Relaxed structures: Pm-3m NdZn(111) on P63/mmc Ru(10-10)

1 cell of NdZn(111) on 2 of Ru(10-10), with [1-10] along [1-21-3]; the film is strained by +4.5% and −4.6% in the plane and +0.1% along its normal. The learned potential PET-MAD placed the film on the substrate, for up to three pairs of terminations. DFT then relaxed up to 6 Å on each side of the interface, with the rest of the substrate held and the rest of the film rigid, and the same atoms of each slab alone.

The interface (6 Nd, 20 Ru and 6 Zn atoms), relaxed in r2SCAN+rVV10:
32
Lattice="2.6992 4.2669 0 -2.6992 4.2669 0 0 0 35.84" pbc="T T F"
Ru 0.001 3.196 6.578
Ru 0.001 7.463 6.578
Ru -1.348 5.33 7.239
Ru 1.352 5.33 7.239
Ru -1.35 3.199 8.763
Ru 1.349 3.199 8.763
Ru 0 1.065 9.533
Ru 0 5.332 9.533
Ru -0.001 3.2 11.117
Ru -0.001 7.466 11.117
Ru -1.351 5.331 11.878
Ru 1.349 5.331 11.878
Ru -1.347 3.195 13.443
Ru 1.346 3.195 13.443
Ru -0.001 1.085 14.217
Ru -0.001 5.324 14.207
Ru -0.001 7.466 15.641
Ru -0.001 3.211 15.821
Ru -1.334 5.33 16.533
Ru 1.332 5.329 16.533
Nd -0.001 7.529 18.3
Zn -0.001 1.951 18.558
Nd -0.001 4.831 19.694
Zn -0.002 7.669 21.226
Nd -0.002 2.065 21.946
Zn -0.002 4.968 23.06
Nd -0.002 7.812 24.115
Zn -0.002 2.151 25.331
Nd 0 5.054 26.214
Zn -0.002 7.921 27.557
Nd 0.001 2.333 28.659
Zn 0.001 5.342 29.115

The strained slab of Pm-3m NdZn(111) alone (6 Nd and 6 Zn atoms), relaxed in r2SCAN+rVV10:
12
Lattice="2.6992 4.2669 0 -2.6992 4.2669 0 0 0 25.6" pbc="T T F"
Nd -0.008 7.633 7.31
Zn -0.008 1.972 8.307
Nd -0.005 4.864 9.4
Zn -0.005 7.754 10.352
Nd -0.003 2.106 11.527
Zn -0.002 5.019 12.441
Nd -0.002 7.863 13.496
Zn -0.001 2.201 14.711
Nd 0.001 5.104 15.595
Zn -0.001 7.972 16.938
Nd 0.001 2.384 18.04
Zn 0.001 5.393 18.496

The interface (6 Nd, 20 Ru and 6 Zn atoms), relaxed in r2SCAN+rVV10:
32
Lattice="2.6992 4.2669 0 -2.6992 4.2669 0 0 0 38.4" pbc="T T F"
Ru 0.001 3.196 7.663
Ru 0.001 7.463 7.663
Ru -1.348 5.33 8.325
Ru 1.352 5.33 8.325
Ru -1.35 3.199 9.849
Ru 1.349 3.199 9.849
Ru 0 1.065 10.618
Ru 0 5.332 10.618
Ru -0.001 3.2 12.203
Ru -0.001 7.466 12.203
Ru -1.35 5.333 12.961
Ru 1.349 5.333 12.961
Ru -1.353 3.204 14.532
Ru 1.351 3.204 14.532
Ru 0 1.066 15.311
Ru -0.001 5.332 15.305
Ru -0.001 3.198 16.785
Ru -0.001 7.473 16.823
Ru -1.322 5.346 17.6
Ru 1.32 5.346 17.6
Zn -0.001 8.335 19.274
Nd -0.002 2.9 19.706
Zn -0.002 5.859 19.937
Nd -0.01 8.49 22.145
Zn -0.009 2.829 23.173
Nd -0.01 5.737 24.142
Zn -0.01 0.048 25.197
Nd -0.004 2.951 26.281
Zn -0.003 5.827 27.453
Nd -0.004 0.191 28.455
Zn -0.003 3.123 29.555
Nd 0.001 6.016 30.542

The strained slab of Pm-3m NdZn(111) alone (6 Nd and 6 Zn atoms), relaxed in r2SCAN+rVV10:
12
Lattice="2.6992 4.2669 0 -2.6992 4.2669 0 0 0 25.6" pbc="T T F"
Zn -0.011 8.278 7.191
Nd -0.011 2.77 7.886
Zn -0.011 5.693 8.796
Nd 2.687 4.257 10.086
Zn -0.012 2.865 11.026
Nd -0.012 5.747 12.096
Zn -0.012 0.058 13.152
Nd -0.005 2.961 14.235
Zn -0.004 5.837 15.408
Nd -0.005 0.201 16.409
Zn -0.004 3.133 17.51
Nd -0.001 6.026 18.496
